Relaxed structures from a DFT study of Cr on Hf's site in HfZrO4 (P21)

They can include metastable forms and reference structures, such as a clean host or a free molecule. Learned potentials proposed many of the starting structures, and made any amorphous part.

A periodic cell (CrHf15O64Zr16, charge -1, net moment 3 μB), relaxed in DD-RSH-CAM:
96
Lattice="-0.0046 0 10.5321 10.0993 0 5.2652 -0.0023 10.1551 5.266" pbc="T T T"
O 2.197 0.686 1.899
Zr 1.178 2.487 2.414
O 2.847 3.252 3.336
O 0.15 1.269 3.787
O 5.202 1.257 3.817
O 0.174 6.371 3.844
O 0.162 3.814 4.079
O 2.84 0.748 4.53
O 7.846 0.761 4.533
O 2.853 5.802 4.552
Hf 3.854 2.515 5.091
Hf 1.183 5.064 5.438
O 2.204 3.297 5.971
O 7.257 3.282 5.994
O 2.245 8.318 6
O 4.873 1.265 6.448
O 9.944 1.258 6.412
O 4.902 6.324 6.452
O 4.89 3.797 6.718
O 2.183 0.74 7.167
O 7.246 0.753 7.174
O 2.197 5.795 7.189
O 7.254 5.817 7.174
Zr 1.164 2.526 7.728
Zr 6.227 2.517 7.738
Zr 1.21 7.591 7.749
Zr 6.258 7.594 7.748
Zr 3.865 5.044 8.08
Zr 8.921 5.08 8.078
Zr 3.868 10.132 8.052
O 2.844 3.263 8.62
O 7.886 3.303 8.623
O 2.868 8.349 8.639
O 7.93 8.346 8.636
O 5.177 1.243 9.091
O 5.214 6.328 9.091
O 0.162 6.357 9.108
O 0.175 8.888 9.343
O 0.164 3.839 9.358
O 5.195 3.778 9.364
O 5.23 8.867 9.358
O 2.763 0.699 9.832
O 7.875 0.766 9.779
O 2.833 5.837 9.813
O 7.898 5.847 9.813
Hf 8.913 2.524 10.345
Hf 3.808 2.455 10.359
Hf 3.872 7.596 10.381
Hf 8.97 7.654 10.367
Hf 6.24 5.049 10.696
Hf 1.171 5.078 10.716
Hf 1.187 10.138 10.684
Hf 6.219 10.142 10.711
O 2.214 3.319 11.257
O 7.263 3.292 11.253
O 2.216 8.374 11.267
O 7.295 8.398 11.275
O 9.946 1.263 11.637
O 4.877 1.246 11.714
O 4.888 6.331 11.71
O 9.937 6.353 11.728
O 4.897 3.791 11.986
O 9.926 3.81 11.97
O 4.892 8.873 11.986
O 10.009 8.889 11.972
O 7.254 0.762 12.423
O 7.247 5.826 12.436
O 2.192 5.834 12.454
Zr 6.237 2.526 13.006
Zr 1.183 7.638 13.029
Zr 6.243 7.603 13.002
Zr 8.921 0.001 13.33
Zr 3.849 5.046 13.322
Zr 8.908 5.075 13.339
Zr 8.933 10.153 13.285
Zr 3.804 10.129 13.373
O 7.858 3.342 13.905
O 2.883 8.314 13.888
O 7.916 8.364 13.882
O 10.086 1.4 14.194
O 5.209 6.325 14.346
O 5.194 3.793 14.627
O 5.233 8.862 14.628
O 0.22 8.962 14.655
O 7.883 5.864 15.079
Hf 8.938 2.49 15.619
Hf 3.89 7.574 15.631
Hf 8.924 7.619 15.63
Hf 6.247 5.037 15.961
Hf 6.238 10.14 15.965
Cr 1.276 9.958 16.164
O 7.275 8.384 16.536
O 9.924 6.357 17.001
O 9.934 3.81 17.24
O 9.945 8.892 17.241
O 4.906 8.864 17.251

A periodic cell (CrHf15O64Zr16, charge -2, net moment 4 μB), relaxed in DD-RSH-CAM:
96
Lattice="-0.0046 0 10.5321 10.0993 0 5.2652 -0.0023 10.1551 5.266" pbc="T T T"
O 2.209 0.761 1.897
Zr 1.167 2.508 2.421
Zr 3.845 0.004 2.775
O 2.858 3.254 3.337
O 5.202 1.269 3.814
O 0.195 1.277 3.85
O 0.186 6.37 3.854
O 0.158 3.828 4.083
O 2.856 0.741 4.544
O 7.855 0.762 4.546
O 2.882 5.747 4.559
Hf 3.852 2.526 5.087
Hf 1.176 0.006 5.416
Hf 1.189 5.074 5.453
O 2.184 3.266 5.961
O 7.255 3.284 5.99
O 2.245 8.038 6.035
O 4.859 1.272 6.448
O 4.89 6.325 6.457
O 9.764 1.373 6.594
O 4.887 3.799 6.715
O 2.167 0.734 7.169
O 7.186 0.707 7.197
O 2.139 5.685 7.246
O 7.247 5.822 7.181
Zr 1.165 2.538 7.738
Zr 6.238 2.519 7.735
Zr 1.194 7.605 7.714
Zr 6.237 7.615 7.741
Zr 8.946 0.022 8.019
Zr 3.86 5.05 8.08
Zr 8.923 5.099 8.084
O 2.858 3.261 8.613
O 7.897 3.303 8.618
O 2.853 8.373 8.634
O 7.905 8.359 8.625
O 0.004 1.399 8.973
O 5.229 1.266 9.094
O 5.215 6.345 9.092
O 0.156 6.366 9.121
O 0.165 8.908 9.322
O 5.225 8.879 9.339
O 0.17 3.849 9.357
O 5.203 3.8 9.361
O 2.866 0.754 9.764
O 7.897 0.768 9.79
O 2.846 5.844 9.825
O 7.901 5.848 9.817
Hf 3.821 2.478 10.352
Hf 8.925 2.537 10.356
Hf 3.866 7.616 10.369
Hf 8.978 7.672 10.363
Hf 1.167 5.105 10.718
Hf 6.242 5.066 10.7
Hf 6.214 10.141 10.709
O 2.211 3.331 11.25
O 7.263 3.295 11.247
O 7.269 8.379 11.248
O 2.197 8.375 11.255
O 4.887 1.264 11.708
O 9.931 1.278 11.676
O 4.883 6.342 11.704
O 9.91 6.345 11.733
O 9.953 8.885 11.948
O 4.905 3.804 11.991
O 9.918 3.809 11.971
O 4.876 8.874 11.957
O 7.244 0.758 12.427
O 7.237 5.82 12.447
O 2.188 5.844 12.46
Zr 6.239 2.536 13.006
Zr 6.239 7.619 12.99
Zr 1.166 7.667 13.017
Zr 8.925 0.012 13.326
Zr 3.846 5.051 13.317
Zr 8.911 5.086 13.341
Zr 3.827 10.154 13.361
O 7.864 3.339 13.898
O 2.881 8.325 13.885
O 7.908 8.348 13.875
O 5.221 6.328 14.342
O 0.183 8.922 14.547
O 5.206 3.799 14.627
O 5.24 8.885 14.598
O 7.888 5.85 15.091
Hf 8.937 2.506 15.631
Hf 3.887 7.562 15.615
Hf 8.918 7.637 15.613
Hf 6.239 5.046 15.967
Cr 1.295 10.025 16.016
Hf 6.235 10.152 15.952
O 7.251 8.378 16.52
O 9.918 6.393 17.008
O 9.954 3.873 17.233
O 4.88 8.882 17.227
O 9.919 8.913 17.197

A periodic cell (CrHf15O64Zr16, charge -3, net moment 5 μB), relaxed in DD-RSH-CAM:
96
Lattice="-0.0046 0 10.5321 10.0993 0 5.2652 -0.0023 10.1551 5.266" pbc="T T T"
O 2.21 0.789 1.889
Zr 1.165 2.522 2.422
Zr 3.833 0.033 2.781
O 2.865 3.263 3.332
O 0.195 1.268 3.837
O 5.211 1.278 3.823
O 0.201 6.37 3.861
O 0.167 3.816 4.073
O 7.862 0.745 4.548
O 2.857 0.78 4.556
O 2.9 5.741 4.574
Hf 3.866 2.556 5.089
Hf 1.187 -0.001 5.405
Hf 1.186 5.075 5.46
O 2.182 3.262 5.957
O 7.261 3.27 5.978
O 2.252 8.033 6.043
O 4.857 1.275 6.449
O 4.939 6.34 6.44
O 9.773 1.366 6.581
O 4.898 3.804 6.663
O 2.163 0.724 7.178
O 7.187 0.702 7.192
O 2.071 5.668 7.242
O 7.257 5.804 7.185
Zr 1.173 2.544 7.733
Zr 6.222 2.532 7.728
Zr 1.216 7.576 7.715
Zr 6.203 7.607 7.743
Zr 8.946 0.017 8.014
Zr 3.884 5.097 8.089
Zr 8.921 5.095 8.091
O 2.824 3.25 8.638
O 7.905 3.282 8.605
O 7.905 8.342 8.623
O 2.785 8.483 8.671
O 0.007 1.39 8.964
O 5.228 1.257 9.084
O 0.147 6.368 9.128
O 5.35 6.319 9.188
O 5.22 3.775 9.346
O 0.141 8.907 9.336
O 5.212 8.885 9.317
O 0.16 3.851 9.356
O 2.875 0.734 9.776
O 7.896 0.754 9.791
O 7.949 5.806 9.84
O 2.822 5.883 9.854
Hf 3.809 2.487 10.331
Hf 8.925 2.53 10.348
Hf 3.857 7.6 10.33
Hf 8.974 7.663 10.361
Hf 6.23 0.003 10.689
Hf 1.159 5.109 10.716
Hf 6.232 5.068 10.697
Hf 6.21 10.14 10.707
O 7.261 3.27 11.243
O 7.263 8.367 11.242
O 2.21 3.341 11.256
O 2.21 8.383 11.273
O 4.891 1.282 11.706
O 9.932 1.266 11.662
O 4.858 6.349 11.734
O 9.882 6.345 11.74
O 4.901 3.817 11.974
O 9.906 3.802 11.96
O 4.882 8.883 11.951
O 9.959 8.878 11.953
O 7.241 0.749 12.434
O 2.17 5.834 12.48
O 7.224 5.812 12.451
Zr 6.235 2.545 12.993
Zr 6.228 7.62 12.987
Zr 1.168 7.666 13.019
Zr 8.923 0.003 13.324
Zr 3.849 5.065 13.312
Zr 8.916 5.087 13.335
Zr 3.825 10.15 13.357
O 7.869 3.33 13.89
O 2.887 8.314 13.89
O 7.901 8.342 13.871
O 5.225 6.333 14.346
O 5.224 3.809 14.592
O 0.19 8.92 14.551
O 5.242 8.883 14.595
O 7.893 5.848 15.084
Hf 8.941 2.499 15.624
Hf 3.898 7.564 15.621
Hf 8.909 7.638 15.62
Hf 6.249 5.041 15.96
Cr 1.291 10.026 16.025
O 7.244 8.384 16.524
O 9.915 6.396 17.014
O 9.948 3.871 17.23
O 4.857 8.896 17.222
O 9.92 8.908 17.202

A periodic cell (CrHf15O64Zr16, charge -4, net moment 2 μB), relaxed in DD-RSH-CAM:
96
Lattice="-0.0046 0 10.5321 10.0993 0 5.2652 -0.0023 10.1551 5.266" pbc="T T T"
Zr 1.17 2.575 2.435
O 2.822 3.357 3.423
O 5.205 1.255 3.815
O 0.374 1.249 3.886
O 0.181 6.337 3.865
O 0.127 3.823 4.079
O 2.902 0.69 4.577
O 7.869 0.745 4.556
O 2.861 5.807 4.571
Hf 3.858 2.51 5.09
Hf 1.19 5.067 5.466
O 2.2 3.256 5.985
O 7.256 3.272 5.994
O 2.245 8.221 5.979
O 10.046 1.321 6.432
O 4.848 1.263 6.458
O 4.88 6.33 6.461
O 4.892 3.791 6.76
O 2.153 0.718 7.18
O 7.21 0.743 7.151
O 2.194 5.733 7.201
O 7.227 5.827 7.187
Zr 1.156 2.527 7.741
Zr 1.169 7.689 7.704
Zr 6.228 2.488 7.751
Zr 6.203 7.613 7.754
Zr 9.015 0.063 8.025
Zr 3.83 5.022 8.126
Zr 8.888 5.11 8.102
Zr 3.791 10.099 8.064
O 2.825 3.229 8.648
O 2.938 8.283 8.648
O 7.864 8.347 8.622
O 7.796 3.397 8.66
O 5.211 1.228 9.078
O 5.214 6.301 9.106
O 0.133 6.37 9.135
O 0.147 8.885 9.335
O 0.164 3.848 9.38
O 5.251 8.854 9.352
O 5.128 3.756 9.453
O 2.831 0.703 9.806
O 7.901 0.782 9.798
O 2.824 5.839 9.834
O 7.876 5.848 9.836
Hf 8.916 2.5 10.304
Hf 8.949 7.655 10.346
Hf 3.872 7.6 10.382
Hf 3.727 2.39 10.469
Hf 6.225 5.013 10.708
Hf 1.139 5.144 10.722
Hf 6.216 10.136 10.715
Hf 1.168 10.15 10.676
O 2.185 8.347 11.25
O 7.218 8.345 11.243
O 7.301 3.293 11.274
O 2.204 3.46 11.271
O 5.021 1.287 11.659
O 9.929 1.278 11.667
O 4.874 6.313 11.714
O 9.924 6.338 11.727
O 9.831 8.857 11.834
O 9.948 3.818 11.992
O 4.864 8.873 11.971
O 4.925 3.794 12.076
O 7.274 0.726 12.434
O 2.546 1.171 12.387
O 7.244 5.812 12.461
O 2.168 5.854 12.478
Zr 6.257 2.499 13.017
Zr 6.244 7.61 12.993
Zr 1.147 7.667 13.021
Zr 3.836 5.061 13.342
Zr 8.921 5.08 13.343
Zr 3.805 10.14 13.379
O 7.883 3.321 13.909
O 2.883 8.308 13.866
O 7.858 8.362 13.911
O 10.09 1.395 14.215
O 5.221 6.318 14.357
O 0.13 8.853 14.456
O 5.221 8.871 14.607
O 5.204 3.789 14.672
O 7.876 5.832 15.097
Hf 8.95 2.493 15.64
Hf 3.876 7.582 15.631
Hf 8.897 7.632 15.604
Hf 6.254 10.137 15.94
Hf 6.232 5.042 15.991
Cr 1.236 9.975 16.231
O 7.241 8.359 16.534
O 9.888 6.401 17.034
O 9.888 3.864 17.238
O 4.881 8.888 17.225
O 9.904 8.916 17.161
Zr 8.937 10.143 18.587

A periodic cell (CrHf15O64Zr16, charge +1, net moment 1 μB), relaxed in HSE06:
96
Lattice="-0.0046 0 10.5321 10.0993 0 5.2652 -0.0023 10.1551 5.266" pbc="T T T"
O 2.175 0.646 1.887
Zr 1.213 2.486 2.422
O 2.873 3.247 3.322
O 0.134 1.275 3.773
O 5.214 1.266 3.82
O 0.194 6.406 3.861
O 0.189 3.831 4.047
O 2.832 0.749 4.544
O 7.879 0.748 4.536
O 2.852 5.827 4.555
Hf 3.869 2.534 5.084
Hf 1.17 5.078 5.432
O 2.202 3.296 5.963
O 7.24 3.254 5.977
O 2.184 8.442 5.998
O 10.043 1.128 6.339
O 4.865 1.245 6.441
O 4.887 6.331 6.474
O 4.874 3.788 6.692
O 7.241 0.738 7.177
O 2.198 5.828 7.178
O 7.25 5.809 7.182
O 2.186 0.727 7.265
Zr 6.233 2.524 7.726
Zr 1.161 2.567 7.716
Zr 6.268 7.609 7.746
Zr 1.198 7.589 7.793
Zr 3.877 5.068 8.055
Zr 8.94 5.076 8.064
Zr 3.872 10.137 8.058
O 2.862 3.245 8.636
O 7.903 3.289 8.606
O 2.884 8.33 8.624
O 7.972 8.339 8.631
O 0.015 1.401 8.929
O 5.065 1.253 9.103
O 5.239 6.335 9.109
O 0.181 6.357 9.136
O 0.185 3.845 9.321
O 5.243 3.807 9.329
O 5.253 8.874 9.33
O 0.179 8.891 9.38
O 7.846 0.772 9.782
O 2.854 5.813 9.813
O 7.929 5.827 9.819
O 2.521 0.651 9.92
Hf 8.923 2.546 10.332
Hf 3.895 2.607 10.384
Hf 3.894 7.589 10.36
Hf 8.942 7.636 10.383
Hf 1.181 5.062 10.704
Hf 6.258 5.076 10.694
Hf 1.187 10.133 10.708
Hf 6.236 10.152 10.682
O 2.211 3.303 11.249
O 7.243 3.277 11.241
O 2.243 8.377 11.268
O 7.274 8.373 11.269
O 9.936 1.255 11.64
O 4.817 1.251 11.697
O 4.88 6.338 11.738
O 9.925 6.356 11.755
O 4.868 3.803 11.937
O 9.903 3.816 11.934
O 4.897 8.865 11.954
O 9.979 8.872 11.994
O 7.216 0.749 12.439
O 2.187 5.816 12.45
O 7.232 5.806 12.45
Zr 6.24 2.549 13.004
Zr 1.23 7.6 13.011
Zr 6.256 7.596 13.013
Zr 8.911 0.026 13.309
Zr 3.87 5.078 13.335
Zr 8.922 5.088 13.337
Zr 3.881 10.084 13.257
Zr 8.899 10.142 13.334
O 7.891 3.309 13.897
O 2.899 8.31 13.896
O 7.939 8.34 13.894
O 5.224 6.349 14.39
O 5.218 3.813 14.59
O 5.237 8.882 14.604
O 0.225 9.041 14.772
O 7.899 5.841 15.088
Hf 8.943 2.503 15.588
Hf 3.895 7.594 15.638
Hf 8.926 7.602 15.662
Hf 6.246 5.047 15.972
Hf 6.217 10.15 15.973
Cr 1.113 9.931 16.161
O 7.268 8.389 16.535
O 9.922 6.317 17.013
O 9.911 3.73 17.207
O 4.875 8.864 17.222
O 9.968 8.867 17.286

A periodic cell (CrHf15O64Zr16, charge -4, net moment 2 μB), relaxed in HSE06:
96
Lattice="-0.0046 0 10.5321 10.0993 0 5.2652 -0.0023 10.1551 5.266" pbc="T T T"
Zr 1.16 2.597 2.43
O 2.837 3.349 3.416
O 5.222 1.262 3.839
O 0.385 1.264 3.905
O 0.193 6.348 3.888
O 0.143 3.837 4.06
O 2.916 0.671 4.595
O 7.886 0.728 4.567
O 2.881 5.784 4.587
Hf 3.859 2.521 5.087
Hf 1.169 0.006 5.422
Hf 1.183 5.079 5.466
O 2.211 8.18 5.948
O 2.18 3.24 5.972
O 7.238 3.255 5.98
O 10.039 1.311 6.442
O 4.832 1.268 6.481
O 4.859 6.33 6.479
O 4.869 3.794 6.73
O 2.137 0.696 7.2
O 7.208 0.737 7.17
O 2.169 5.711 7.216
O 7.207 5.809 7.194
Zr 1.147 2.541 7.744
Zr 6.218 2.506 7.749
Zr 6.198 7.623 7.746
Zr 1.164 7.699 7.698
Zr 9.03 0.077 8.03
Zr 3.833 5.032 8.124
Zr 8.89 5.122 8.101
Zr 3.799 10.122 8.057
O 2.849 3.203 8.635
O 7.816 3.382 8.642
O 2.942 8.282 8.624
O 7.888 8.324 8.602
O 0.026 1.386 8.98
O 5.22 1.238 9.103
O 5.229 6.309 9.124
O 0.15 6.381 9.15
O 0.162 8.896 9.325
O 5.268 8.864 9.332
O 5.143 3.758 9.427
O 0.182 3.855 9.353
O 2.838 0.673 9.843
O 7.923 0.76 9.812
O 2.84 5.832 9.843
O 7.888 5.833 9.849
Hf 8.923 2.51 10.295
Hf 8.951 7.666 10.337
Hf 3.878 7.616 10.372
Hf 3.725 2.397 10.467
Hf 6.216 5.022 10.709
Hf 1.134 5.16 10.72
Hf 6.215 10.153 10.72
O 2.184 3.456 11.246
O 2.173 8.328 11.238
O 7.209 8.336 11.232
O 7.28 3.275 11.257
O 5.003 1.275 11.686
O 9.911 1.283 11.691
O 4.858 6.322 11.731
O 9.903 6.351 11.746
O 9.819 8.874 11.829
O 4.9 3.79 12.045
O 9.921 3.822 11.962
O 4.848 8.882 11.951
O 2.534 1.183 12.406
O 7.257 0.705 12.451
O 2.147 5.832 12.491
O 7.222 5.792 12.47
Zr 6.253 2.512 13.014
Zr 6.24 7.623 12.988
Zr 1.146 7.679 13.022
Zr 8.951 0.006 13.331
Zr 3.839 5.07 13.344
Zr 8.924 5.094 13.341
Zr 3.81 10.15 13.387
O 7.908 3.299 13.897
O 2.905 8.287 13.853
O 7.889 8.339 13.89
O 5.238 6.324 14.376
O 0.156 8.87 14.461
O 5.225 3.793 14.643
O 5.244 8.874 14.587
O 7.893 5.814 15.111
Hf 8.961 2.5 15.641
Hf 3.883 7.59 15.624
Hf 8.901 7.644 15.605
Hf 6.251 10.148 15.944
Hf 6.226 5.05 15.987
Cr 1.248 9.956 16.286
O 7.217 8.339 16.515
O 9.872 6.408 17.052
O 9.886 8.919 17.146
O 9.865 3.873 17.208
O 4.857 8.889 17.2

A periodic cell (CrHf15O64Zr16, charge +1, net moment 1 μB), relaxed in DD-RSH-CAM:
96
Lattice="-0.0046 0 10.5321 10.0993 0 5.2652 -0.0023 10.1551 5.266" pbc="T T T"
O 2.196 0.665 1.868
Zr 1.216 2.467 2.419
O 2.851 3.265 3.336
O 0.114 1.274 3.752
O 5.197 1.256 3.795
O 0.174 6.406 3.838
O 0.167 3.83 4.067
O 2.815 0.763 4.532
O 7.863 0.769 4.52
O 2.831 5.849 4.53
Hf 3.864 2.519 5.083
Hf 1.179 5.069 5.425
O 2.223 3.318 5.98
O 7.26 3.271 5.992
O 2.192 8.468 6.015
O 10.052 1.123 6.332
O 4.889 1.236 6.417
O 4.902 6.325 6.45
O 4.892 3.78 6.711
O 7.262 0.757 7.16
O 7.272 5.832 7.164
O 2.223 5.851 7.158
O 2.209 0.747 7.258
Zr 6.238 2.511 7.727
Zr 1.167 2.557 7.712
Zr 6.272 7.594 7.748
Zr 1.204 7.569 7.797
Zr 3.874 5.053 8.047
Zr 8.934 5.065 8.06
Zr 3.863 10.123 8.051
O 7.88 3.313 8.62
O 2.86 8.352 8.642
O 7.951 8.363 8.649
O 2.846 3.26 8.651
O 0.005 1.407 8.912
O 5.044 1.251 9.075
O 5.221 6.326 9.085
O 0.161 6.352 9.114
O 0.169 3.842 9.337
O 5.228 3.807 9.348
O 5.234 8.865 9.345
O 0.16 8.886 9.402
O 7.822 0.791 9.769
O 2.833 5.83 9.79
O 7.912 5.848 9.801
O 2.504 0.685 9.94
Hf 8.914 2.535 10.33
Hf 3.898 2.605 10.385
Hf 3.889 7.572 10.357
Hf 8.935 7.625 10.387
Hf 1.185 5.048 10.699
Hf 6.268 5.065 10.689
Hf 1.197 10.12 10.712
Hf 6.247 10.138 10.676
O 2.235 3.32 11.265
O 7.263 3.295 11.258
O 2.27 8.394 11.287
O 7.291 8.389 11.288
O 9.956 1.255 11.622
O 4.841 1.246 11.674
O 4.897 6.326 11.715
O 9.944 6.346 11.736
O 4.888 3.791 11.955
O 9.921 3.811 11.95
O 4.917 8.855 11.968
O 9.979 8.858 12.028
O 7.242 0.764 12.424
O 2.212 5.835 12.428
O 7.256 5.826 12.434
Zr 6.245 2.531 13.004
Zr 1.243 7.582 13.013
Zr 6.263 7.578 13.017
Zr 3.886 10.064 13.243
Zr 8.911 0.016 13.312
Zr 3.864 5.056 13.328
Zr 8.918 5.07 13.334
Zr 8.886 10.13 13.339
O 7.874 3.322 13.911
O 2.884 8.336 13.905
O 7.912 8.359 13.917
O 5.2 6.341 14.365
O 5.202 3.805 14.608
O 5.22 8.873 14.62
O 0.209 9.045 14.811
O 7.878 5.855 15.068
Hf 8.943 2.494 15.592
Hf 3.882 7.588 15.639
Hf 8.917 7.586 15.667
Hf 6.251 5.034 15.969
Hf 6.221 10.134 15.97
Cr 1.087 9.913 16.194
O 7.286 8.405 16.556
O 9.94 6.308 16.994
O 9.929 3.723 17.226
O 4.891 8.856 17.242
O 9.988 8.863 17.313
